Relaxed structures from a DFT study of Ge on B's site at the coherent twin boundary on (111) in BN (F-43m)

They can include metastable forms and reference structures, such as a clean host or a free molecule. Learned potentials proposed many of the starting structures, and made any amorphous part.

A guest at one site (B191GeN192, charge +1), relaxed in r2SCAN:
384
Lattice="7.6573 -4.4209 0 0 8.8419 0 0 0 33.382" pbc="T T T"
N 3.824 -2.208 1.529
N 6.38 -2.211 1.532
N 0 0 1.535
N 2.553 0.001 1.532
N 5.105 0 1.536
N 1.278 2.21 1.532
N 3.834 2.213 1.529
N 6.382 2.209 1.532
N 0 4.415 1.529
N 2.553 4.421 1.536
N 5.105 4.422 1.532
N 1.276 6.63 1.532
B 5.096 -2.942 2.034
B 1.278 -0.738 2.04
B 3.828 -0.735 2.045
B 6.381 -0.739 2.045
B 0 1.475 2.04
B 2.562 1.479 2.034
B 5.107 1.474 2.045
B 1.277 3.682 2.045
B 3.83 3.686 2.045
B 6.38 3.683 2.04
B 0 5.883 2.034
B 2.551 5.895 2.045
N 5.086 -2.937 3.599
N 1.278 -0.738 3.623
N 3.826 -0.733 3.623
N 6.379 -0.741 3.623
N 0 1.475 3.623
N 2.571 1.484 3.599
N 5.11 1.474 3.623
N 1.279 3.68 3.623
N 3.831 3.688 3.623
N 6.38 3.683 3.623
N 0 5.873 3.599
N 2.548 5.895 3.623
B 6.344 -3.663 4.091
B 2.555 -1.475 4.139
B 5.097 -1.466 4.135
B 3.84 0.74 4.135
B 6.379 0.726 4.135
B 1.314 0.758 4.091
B 5.103 2.946 4.139
B 0 2.95 4.139
B 2.561 2.955 4.135
B 1.279 5.147 4.135
B 3.818 5.161 4.135
B 0 7.325 4.091
N 6.226 -3.594 5.652
N 2.55 -1.472 5.716
N 5.086 -1.453 5.717
N 3.857 0.743 5.717
N 6.373 0.709 5.717
N 1.432 0.826 5.652
N 0 2.944 5.716
N 5.108 2.949 5.716
N 2.572 2.968 5.717
N 1.285 5.13 5.717
N 3.801 5.164 5.717
N 0 7.189 5.652
B 3.822 -2.207 6.246
B 6.344 -2.159 6.24
Ge 0 0 6.242
B 2.617 0.007 6.24
B 5.105 0 6.242
B 3.836 2.214 6.246
B 6.355 2.152 6.24
B 1.314 2.262 6.24
B 0 4.413 6.246
B 2.553 4.421 6.242
B 5.041 4.427 6.24
B 1.303 6.573 6.24
N 3.828 -2.21 7.81
N 6.379 -2.21 7.811
N 2.555 0.002 7.811
N 5.105 0 7.81
N 1.279 2.211 7.811
N 3.83 2.211 7.81
N 6.382 2.208 7.811
N 0 4.419 7.81
N 2.553 4.421 7.81
N 5.103 4.423 7.811
N 1.276 6.629 7.811
N 0 0 7.996
B 5.1 -2.945 8.349
B 3.835 -0.738 8.347
B 6.379 -0.731 8.347
B 2.558 1.476 8.349
B 5.101 1.469 8.347
B 1.278 3.69 8.347
B 3.823 3.683 8.347
B 0 5.889 8.349
B 2.557 5.89 8.347
B 1.306 -0.754 8.4
B 0 1.508 8.4
B 6.352 3.667 8.4
N 5.106 -2.948 9.915
N 1.29 -0.745 9.941
N 3.831 -0.737 9.914
N 6.381 -0.735 9.914
N 0 1.49 9.941
N 2.552 1.473 9.915
N 5.104 1.472 9.914
N 1.277 3.686 9.914
N 3.827 3.684 9.914
N 6.367 3.676 9.941
N 0 5.895 9.915
N 2.554 5.893 9.914
B 3.829 -2.211 10.447
B 5.105 0 10.447
B 3.829 2.21 10.447
B 0 4.421 10.447
B 2.553 4.421 10.447
B 6.377 -2.204 10.458
B 0 0 10.466
B 2.561 0 10.458
B 1.281 2.217 10.458
B 6.378 2.203 10.458
B 5.097 4.421 10.458
B 1.28 6.624 10.458
N 3.828 -2.21 11.999
N 6.379 -2.208 12.004
N 0 0 12.005
N 2.556 0.001 12.004
N 5.105 0 11.999
N 1.279 2.213 12.004
N 3.83 2.211 11.999
N 6.381 2.207 12.004
N 0 4.42 11.999
N 2.553 4.421 11.999
N 5.102 4.422 12.004
N 1.277 6.628 12.004
B 6.379 -3.683 12.531
B 2.554 -1.474 12.53
B 5.104 -1.473 12.529
B 1.279 0.738 12.531
B 3.831 0.738 12.529
B 6.381 0.735 12.529
B 0 2.948 12.53
B 2.554 2.948 12.529
B 5.104 2.947 12.53
B 1.277 5.156 12.529
B 3.827 5.159 12.529
B 0 7.365 12.531
N 6.381 -3.684 14.081
N 2.553 -1.474 14.08
N 5.104 -1.473 14.081
N 1.277 0.737 14.081
N 3.83 0.737 14.081
N 6.381 0.736 14.081
N 0 2.947 14.08
N 2.554 2.948 14.081
N 5.105 2.947 14.08
N 1.276 5.157 14.081
N 3.828 5.158 14.081
N 0 7.367 14.081
B 5.104 -2.947 14.607
B 1.277 -0.737 14.607
B 3.829 -0.737 14.607
B 6.381 -0.737 14.607
B 0 1.474 14.607
B 2.554 1.474 14.607
B 5.105 1.473 14.607
B 1.277 3.684 14.607
B 3.829 3.684 14.607
B 6.381 3.684 14.607
B 0 5.893 14.607
B 2.552 5.894 14.607
N 5.105 -2.947 16.16
N 1.277 -0.737 16.16
N 3.829 -0.737 16.16
N 6.381 -0.737 16.16
N 0 1.474 16.16
N 2.553 1.474 16.16
N 5.105 1.474 16.16
N 1.277 3.684 16.16
N 3.829 3.684 16.16
N 6.381 3.684 16.16
N 0 5.894 16.16
N 2.553 5.894 16.16
B 3.829 -2.211 16.684
B 6.381 -2.211 16.684
B 0 0 16.684
B 2.553 0 16.684
B 5.105 0 16.684
B 1.277 2.21 16.684
B 3.829 2.21 16.684
B 6.381 2.21 16.684
B 0 4.421 16.684
B 2.553 4.421 16.684
B 5.105 4.421 16.684
B 1.277 6.631 16.684
N 3.829 -2.211 18.24
N 6.381 -2.211 18.239
N 0 0 18.239
N 2.553 0 18.239
N 5.105 0 18.24
N 1.277 2.21 18.239
N 3.829 2.21 18.24
N 6.381 2.21 18.239
N 0 4.421 18.24
N 2.553 4.421 18.24
N 5.105 4.421 18.239
N 1.277 6.631 18.239
B 6.381 -3.684 18.762
B 2.553 -1.474 18.762
B 5.105 -1.474 18.762
B 1.277 0.737 18.762
B 3.829 0.737 18.762
B 6.381 0.737 18.762
B 0 2.947 18.762
B 2.553 2.947 18.762
B 5.105 2.947 18.762
B 1.277 5.158 18.762
B 3.829 5.158 18.762
B 0 7.368 18.762
N 6.381 -3.684 20.32
N 2.553 -1.474 20.32
N 5.105 -1.474 20.32
N 1.277 0.737 20.32
N 3.829 0.737 20.32
N 6.381 0.737 20.32
N 0 2.947 20.32
N 2.553 2.947 20.32
N 5.105 2.947 20.32
N 1.277 5.158 20.32
N 3.829 5.158 20.32
N 0 7.368 20.32
B 5.105 -2.947 20.841
B 1.277 -0.737 20.841
B 3.829 -0.737 20.841
B 6.381 -0.737 20.841
B 0 1.473 20.841
B 2.553 1.473 20.841
B 5.105 1.474 20.841
B 1.277 3.684 20.841
B 3.829 3.684 20.841
B 6.381 3.684 20.841
B 0 5.894 20.841
B 2.553 5.894 20.841
N 5.105 -2.947 22.4
N 1.277 -0.737 22.4
N 3.829 -0.737 22.4
N 6.381 -0.737 22.4
N 0 1.473 22.4
N 2.553 1.473 22.4
N 5.105 1.473 22.4
N 1.277 3.684 22.4
N 3.829 3.684 22.4
N 6.381 3.684 22.4
N 0 5.894 22.4
N 2.553 5.894 22.4
B 3.829 -2.211 22.919
B 6.381 -2.211 22.919
B 0 0 22.919
B 2.553 0 22.919
B 5.105 0 22.919
B 1.277 2.21 22.919
B 3.829 2.21 22.919
B 6.381 2.21 22.919
B 0 4.421 22.919
B 2.553 4.421 22.919
B 5.105 4.421 22.919
B 1.277 6.631 22.919
N 3.829 -2.211 24.481
N 6.381 -2.211 24.481
N 0 0 24.481
N 2.553 0 24.481
N 5.105 0 24.481
N 1.277 2.21 24.481
N 3.829 2.21 24.481
N 6.381 2.21 24.481
N 0 4.421 24.481
N 2.553 4.421 24.481
N 5.105 4.421 24.481
N 1.277 6.631 24.481
B 6.381 -3.684 25.003
B 2.553 -1.474 25.003
B 5.105 -1.474 25.003
B 1.277 0.737 25.003
B 3.829 0.737 25.003
B 6.381 0.737 25.003
B 0 2.947 25.003
B 2.553 2.947 25.003
B 5.105 2.947 25.003
B 1.277 5.158 25.003
B 3.829 5.158 25.003
B 0 7.368 25.003
N 6.381 -3.684 26.579
N 2.553 -1.474 26.58
N 5.105 -1.474 26.579
N 1.277 0.737 26.579
N 3.829 0.737 26.579
N 6.381 0.737 26.579
N 0 2.947 26.58
N 2.553 2.947 26.579
N 5.105 2.947 26.58
N 1.277 5.158 26.579
N 3.829 5.158 26.579
N 0 7.368 26.579
B 3.829 -2.211 27.098
B 6.381 -2.211 27.098
B 0 0 27.098
B 2.553 0 27.098
B 5.105 0 27.098
B 1.277 2.21 27.098
B 3.829 2.21 27.098
B 6.381 2.21 27.098
B 0 4.421 27.098
B 2.553 4.421 27.098
B 5.105 4.421 27.098
B 1.277 6.631 27.098
N 3.829 -2.211 28.663
N 6.381 -2.211 28.663
N 0 0 28.663
N 2.553 0 28.663
N 5.105 0 28.663
N 1.277 2.21 28.663
N 3.829 2.21 28.663
N 6.381 2.21 28.663
N 0 4.421 28.663
N 2.553 4.421 28.663
N 5.105 4.421 28.663
N 1.276 6.631 28.663
B 5.105 -2.947 29.178
B 1.276 -0.737 29.177
B 3.829 -0.737 29.178
B 6.381 -0.737 29.178
B 0 1.473 29.177
B 2.553 1.474 29.178
B 5.105 1.473 29.178
B 1.277 3.684 29.178
B 3.829 3.684 29.178
B 6.381 3.684 29.177
B 0 5.894 29.178
B 2.553 5.894 29.178
N 5.105 -2.947 30.747
N 1.276 -0.737 30.746
N 3.829 -0.737 30.746
N 6.381 -0.737 30.746
N 0 1.473 30.746
N 2.553 1.474 30.747
N 5.105 1.473 30.746
N 1.277 3.684 30.746
N 3.829 3.684 30.746
N 6.382 3.684 30.746
N 0 5.894 30.747
N 2.553 5.894 30.746
B 6.381 -3.684 31.259
B 2.552 -1.474 31.258
B 5.105 -1.474 31.259
B 1.276 0.737 31.259
B 3.829 0.737 31.259
B 6.381 0.736 31.259
B 0 2.947 31.258
B 2.553 2.947 31.259
B 5.106 2.947 31.258
B 1.277 5.157 31.259
B 3.829 5.158 31.259
B 0 7.368 31.259
N 6.381 -3.684 32.83
N 2.552 -1.473 32.829
N 5.105 -1.473 32.831
N 1.276 0.737 32.83
N 3.829 0.737 32.831
N 6.381 0.736 32.831
N 0 2.946 32.829
N 2.553 2.947 32.831
N 5.106 2.948 32.829
N 1.277 5.157 32.831
N 3.828 5.158 32.831
N 0 7.368 32.83
B 3.827 -2.209 33.34
B 6.381 -2.21 33.34
B 0 0 33.34
B 2.553 0 33.34
B 5.105 0 33.342
B 1.277 2.211 33.34
B 3.831 2.212 33.34
B 6.381 2.21 33.34
B 0 4.418 33.34
B 2.553 4.421 33.342
B 5.105 4.421 33.34
B 1.277 6.631 33.34

A guest at one site (B191GeN192, charge +1), relaxed in r2SCAN:
384
Lattice="7.6573 -4.4209 0 0 8.8419 0 0 0 33.382" pbc="T T T"
N 3.828 -2.211 1.534
N 6.381 -2.211 1.534
N -0.001 0 1.534
N 2.552 0 1.534
N 5.104 0 1.534
N 1.276 2.21 1.534
N 3.828 2.21 1.534
N 6.38 2.21 1.534
N 0 4.421 1.534
N 2.552 4.421 1.534
N 5.104 4.421 1.534
N 1.276 6.631 1.534
B 5.104 -2.947 2.048
B 1.276 -0.737 2.048
B 3.828 -0.737 2.048
B 6.381 -0.737 2.048
B 0 1.473 2.048
B 2.552 1.473 2.048
B 5.104 1.473 2.048
B 1.276 3.684 2.048
B 3.828 3.684 2.048
B 6.381 3.684 2.048
B 0 5.895 2.048
B 2.552 5.895 2.048
N 5.105 -2.947 3.617
N 1.276 -0.737 3.618
N 3.828 -0.737 3.618
N 6.381 -0.737 3.617
N 0 1.473 3.618
N 2.552 1.473 3.618
N 5.104 1.473 3.617
N 1.276 3.684 3.618
N 3.828 3.684 3.617
N 6.38 3.684 3.618
N 0 5.895 3.617
N 2.552 5.895 3.617
B 6.381 -3.684 4.13
B 2.552 -1.474 4.13
B 5.105 -1.474 4.129
B 1.276 0.737 4.13
B 3.828 0.737 4.13
B 6.381 0.737 4.128
B -0.001 2.947 4.13
B 2.552 2.947 4.13
B 5.104 2.947 4.129
B 1.276 5.158 4.129
B 3.828 5.158 4.128
B -0.001 7.368 4.13
N 6.38 -3.684 5.701
N 2.552 -1.474 5.701
N 5.105 -1.474 5.701
N 1.276 0.737 5.702
N 3.828 0.737 5.701
N 6.381 0.737 5.698
N -0.001 2.947 5.701
N 2.552 2.947 5.701
N 5.104 2.947 5.701
N 1.276 5.158 5.701
N 3.828 5.158 5.698
N -0.001 7.368 5.701
B 6.381 -2.211 6.212
B 2.552 0 6.212
B 5.106 0 6.21
B 7.656 0.001 6.21
B 1.276 2.211 6.212
B 3.828 2.21 6.212
B 6.38 2.209 6.21
B 2.553 4.422 6.21
B 5.103 4.421 6.21
B 7.656 4.421 6.212
B 1.276 6.631 6.212
B 3.829 6.63 6.21
N 6.381 -2.211 7.787
N 2.554 -0.001 7.786
N 5.108 -0.001 7.782
N 7.656 0.003 7.782
N 1.276 2.212 7.786
N 3.827 2.21 7.787
N 6.378 2.208 7.782
N 2.553 4.424 7.782
N 5.101 4.42 7.782
N 7.655 4.42 7.786
N 1.276 6.632 7.787
N 3.83 6.629 7.782
B 7.655 -2.947 8.296
B 3.838 -0.743 8.291
B 6.383 -0.737 8.301
B 2.553 1.474 8.296
B 5.103 1.471 8.301
B 7.655 1.476 8.301
B 1.276 3.696 8.291
B 3.825 3.684 8.301
B 6.37 3.678 8.291
B 2.554 5.897 8.301
B 5.105 5.892 8.301
B 1.276 8.103 8.296
N 7.655 -2.946 9.893
N 3.847 -0.748 9.868
N 6.386 -0.737 9.892
N 2.554 1.474 9.893
N 5.102 1.469 9.892
N 7.654 1.478 9.892
N 1.276 3.706 9.868
N 3.823 3.684 9.892
N 6.361 3.673 9.868
N 2.555 5.899 9.892
N 5.107 5.89 9.892
N 1.276 8.103 9.893
B 6.378 -2.209 10.41
B 2.589 -0.022 10.363
B 5.116 -0.003 10.407
B 7.654 0.011 10.407
B 3.831 2.212 10.41
B 6.372 2.202 10.407
B 1.276 2.253 10.363
B 2.555 4.432 10.407
B 5.093 4.418 10.407
B 7.62 4.399 10.363
B 1.276 6.628 10.41
B 3.837 6.623 10.407
N 2.707 -0.09 11.923
N 1.276 2.389 11.923
N 7.502 4.331 11.923
N 6.383 -2.212 11.986
N 5.132 -0.007 11.987
N 7.649 0.027 11.987
N 3.825 2.209 11.986
N 6.361 2.189 11.987
N 2.56 4.448 11.987
N 5.076 4.414 11.987
N 1.276 6.634 11.986
N 3.848 6.61 11.987
B 5.111 -1.478 12.516
B 7.63 -1.415 12.51
Ge 1.276 0.737 12.516
B 3.892 0.73 12.51
B 6.381 0.737 12.513
B 5.098 2.943 12.516
B 7.619 2.895 12.51
B 2.578 3.006 12.51
B 1.276 5.165 12.516
B 3.828 5.158 12.513
B 6.317 5.151 12.51
B 2.589 7.316 12.51
N 2.554 -1.475 14.081
N 5.105 -1.474 14.08
N 3.83 0.735 14.081
N 6.381 0.737 14.082
N 0 2.95 14.081
N 2.552 2.95 14.081
N 5.104 2.947 14.08
N 7.654 2.946 14.081
N 1.276 5.158 14.08
N 3.828 5.158 14.082
N 6.378 5.156 14.081
N 1.276 0.737 14.272
B 3.833 -0.74 14.614
B 6.376 -0.733 14.614
B 5.11 1.476 14.614
B 7.656 1.467 14.614
B 1.276 3.689 14.614
B 3.833 3.688 14.614
B 6.376 3.681 14.614
B 2.553 5.888 14.614
B 5.098 5.897 14.614
B 7.626 -2.93 14.667
B 2.582 1.491 14.667
B 1.276 8.07 14.667
N 5.102 -2.946 16.169
N 7.641 -2.938 16.196
N 3.828 -0.737 16.168
N 6.378 -0.736 16.169
N 2.567 1.482 16.196
N 5.106 1.475 16.169
N 1.276 3.684 16.168
N 3.83 3.685 16.169
N 6.381 3.684 16.168
N 0 5.892 16.169
N 2.552 5.892 16.169
N 1.276 8.087 16.196
B 6.371 -2.205 16.712
B 2.558 -0.004 16.711
B 5.105 0.002 16.698
B 7.655 -0.001 16.698
B 1.276 2.218 16.711
B 3.838 2.216 16.712
B 6.382 2.209 16.698
B 2.554 4.42 16.698
B 5.104 4.423 16.698
B 7.65 4.417 16.711
B 1.276 6.62 16.712
B 3.827 6.63 16.698
N 6.376 -2.208 18.258
N 2.553 -0.001 18.256
N 5.104 0.001 18.251
N 7.656 -0.001 18.251
N 1.276 2.212 18.256
N 3.833 2.213 18.258
N 6.382 2.21 18.251
N 2.552 4.42 18.251
N 5.105 4.422 18.251
N 7.655 4.42 18.256
N 1.276 6.626 18.258
N 3.827 6.631 18.251
B 6.378 -3.683 18.783
B 5.102 -1.472 18.782
B 7.655 -1.472 18.783
B 1.276 0.737 18.782
B 3.83 0.738 18.783
B 6.381 0.737 18.779
B 2.554 2.949 18.783
B 5.107 2.949 18.782
B 7.656 2.945 18.783
B 1.276 5.155 18.782
B 3.828 5.158 18.779
B 2.552 7.366 18.783
N 6.38 -3.684 20.333
N 5.103 -1.473 20.333
N 7.656 -1.473 20.333
N 1.276 0.737 20.333
N 3.829 0.737 20.333
N 6.381 0.737 20.331
N 2.552 2.948 20.333
N 5.106 2.948 20.333
N 1.276 5.156 20.333
N 3.828 5.158 20.331
N -0.001 7.367 20.333
N 2.552 7.367 20.333
B 5.104 -2.947 20.859
B 7.656 -2.947 20.859
B 1.276 -0.737 20.859
B 3.828 -0.737 20.86
B 6.38 -0.737 20.859
B 2.552 1.474 20.859
B 5.105 1.474 20.859
B 1.276 3.684 20.86
B 3.829 3.684 20.859
B 6.381 3.684 20.86
B -0.001 5.894 20.859
B 2.552 5.894 20.859
N 5.104 -2.947 22.412
N 1.276 -0.737 22.412
N 3.828 -0.737 22.412
N 6.38 -0.737 22.412
N -0.001 1.474 22.412
N 2.552 1.474 22.412
N 5.105 1.474 22.412
N 1.276 3.684 22.412
N 3.828 3.684 22.412
N 6.381 3.684 22.412
N -0.001 5.894 22.412
N 2.552 5.894 22.412
B 3.828 -2.211 22.936
B 6.38 -2.21 22.936
B 0 0 22.936
B 2.552 0 22.936
B 5.104 0 22.936
B 1.276 2.21 22.936
B 3.828 2.21 22.936
B 6.381 2.21 22.936
B -0.001 4.421 22.936
B 2.552 4.421 22.936
B 5.104 4.421 22.936
B 1.276 6.631 22.936
N 3.828 -2.211 24.491
N 6.381 -2.211 24.491
N 0 0 24.491
N 2.552 0 24.491
N 5.104 0 24.491
N 1.276 2.21 24.491
N 3.828 2.21 24.491
N 6.381 2.21 24.491
N -0.001 4.421 24.491
N 2.552 4.421 24.491
N 5.104 4.421 24.491
N 1.276 6.631 24.491
B 6.381 -3.684 25.018
B 2.552 -1.474 25.018
B 5.104 -1.474 25.018
B 1.276 0.737 25.019
B 3.828 0.737 25.018
B 6.381 0.737 25.018
B -0.001 2.947 25.018
B 2.552 2.947 25.018
B 5.104 2.947 25.018
B 1.276 5.158 25.018
B 3.828 5.158 25.018
B 0 7.368 25.018
N 6.381 -3.684 26.588
N 2.552 -1.474 26.588
N 5.104 -1.474 26.588
N 1.276 0.737 26.588
N 3.828 0.737 26.588
N 6.381 0.737 26.588
N -0.001 2.947 26.588
N 2.552 2.947 26.588
N 5.104 2.947 26.588
N 1.276 5.158 26.588
N 3.828 5.158 26.588
N -0.001 7.368 26.588
B 3.828 -2.211 27.112
B 6.381 -2.211 27.112
B -0.001 0 27.112
B 2.552 0 27.112
B 5.104 0 27.112
B 1.276 2.21 27.112
B 3.828 2.21 27.112
B 6.381 2.21 27.112
B -0.001 4.421 27.112
B 2.552 4.421 27.112
B 5.104 4.421 27.112
B 1.276 6.631 27.112
N 3.828 -2.211 28.671
N 6.381 -2.211 28.671
N -0.001 0 28.671
N 2.552 0 28.671
N 5.104 0 28.671
N 1.276 2.21 28.671
N 3.828 2.21 28.671
N 6.381 2.21 28.671
N -0.001 4.421 28.671
N 2.552 4.421 28.671
N 5.104 4.421 28.671
N 1.276 6.631 28.671
B 5.104 -2.947 29.19
B 1.276 -0.737 29.19
B 3.828 -0.737 29.19
B 6.381 -0.737 29.19
B -0.001 1.474 29.19
B 2.552 1.474 29.19
B 5.104 1.474 29.19
B 1.276 3.684 29.19
B 3.828 3.684 29.19
B 6.381 3.684 29.19
B -0.001 5.894 29.19
B 2.552 5.894 29.19
N 5.104 -2.947 30.752
N 1.276 -0.737 30.752
N 3.828 -0.737 30.752
N 6.381 -0.737 30.752
N -0.001 1.474 30.752
N 2.552 1.474 30.752
N 5.104 1.474 30.752
N 1.276 3.684 30.752
N 3.828 3.684 30.752
N 6.381 3.684 30.752
N -0.001 5.894 30.752
N 2.552 5.894 30.752
B 6.381 -3.684 31.27
B 2.552 -1.474 31.27
B 5.104 -1.474 31.27
B 1.276 0.737 31.27
B 3.828 0.737 31.27
B 6.381 0.737 31.27
B -0.001 2.947 31.27
B 2.552 2.947 31.27
B 5.104 2.947 31.27
B 1.276 5.158 31.27
B 3.828 5.158 31.27
B -0.001 7.368 31.27
N 6.381 -3.684 32.834
N 2.552 -1.474 32.834
N 5.104 -1.474 32.834
N 1.276 0.737 32.834
N 3.828 0.737 32.834
N 6.381 0.737 32.834
N 0 2.947 32.834
N 2.552 2.947 32.834
N 5.104 2.947 32.834
N 1.276 5.158 32.834
N 3.828 5.158 32.834
N -0.001 7.368 32.834
B 3.828 -2.211 33.35
B 6.381 -2.211 33.35
B -0.001 0 33.35
B 2.552 0 33.35
B 5.104 0 33.35
B 1.276 2.21 33.35
B 3.828 2.21 33.35
B 6.381 2.21 33.35
B 0 4.421 33.35
B 2.552 4.421 33.35
B 5.104 4.421 33.35
B 1.276 6.631 33.35
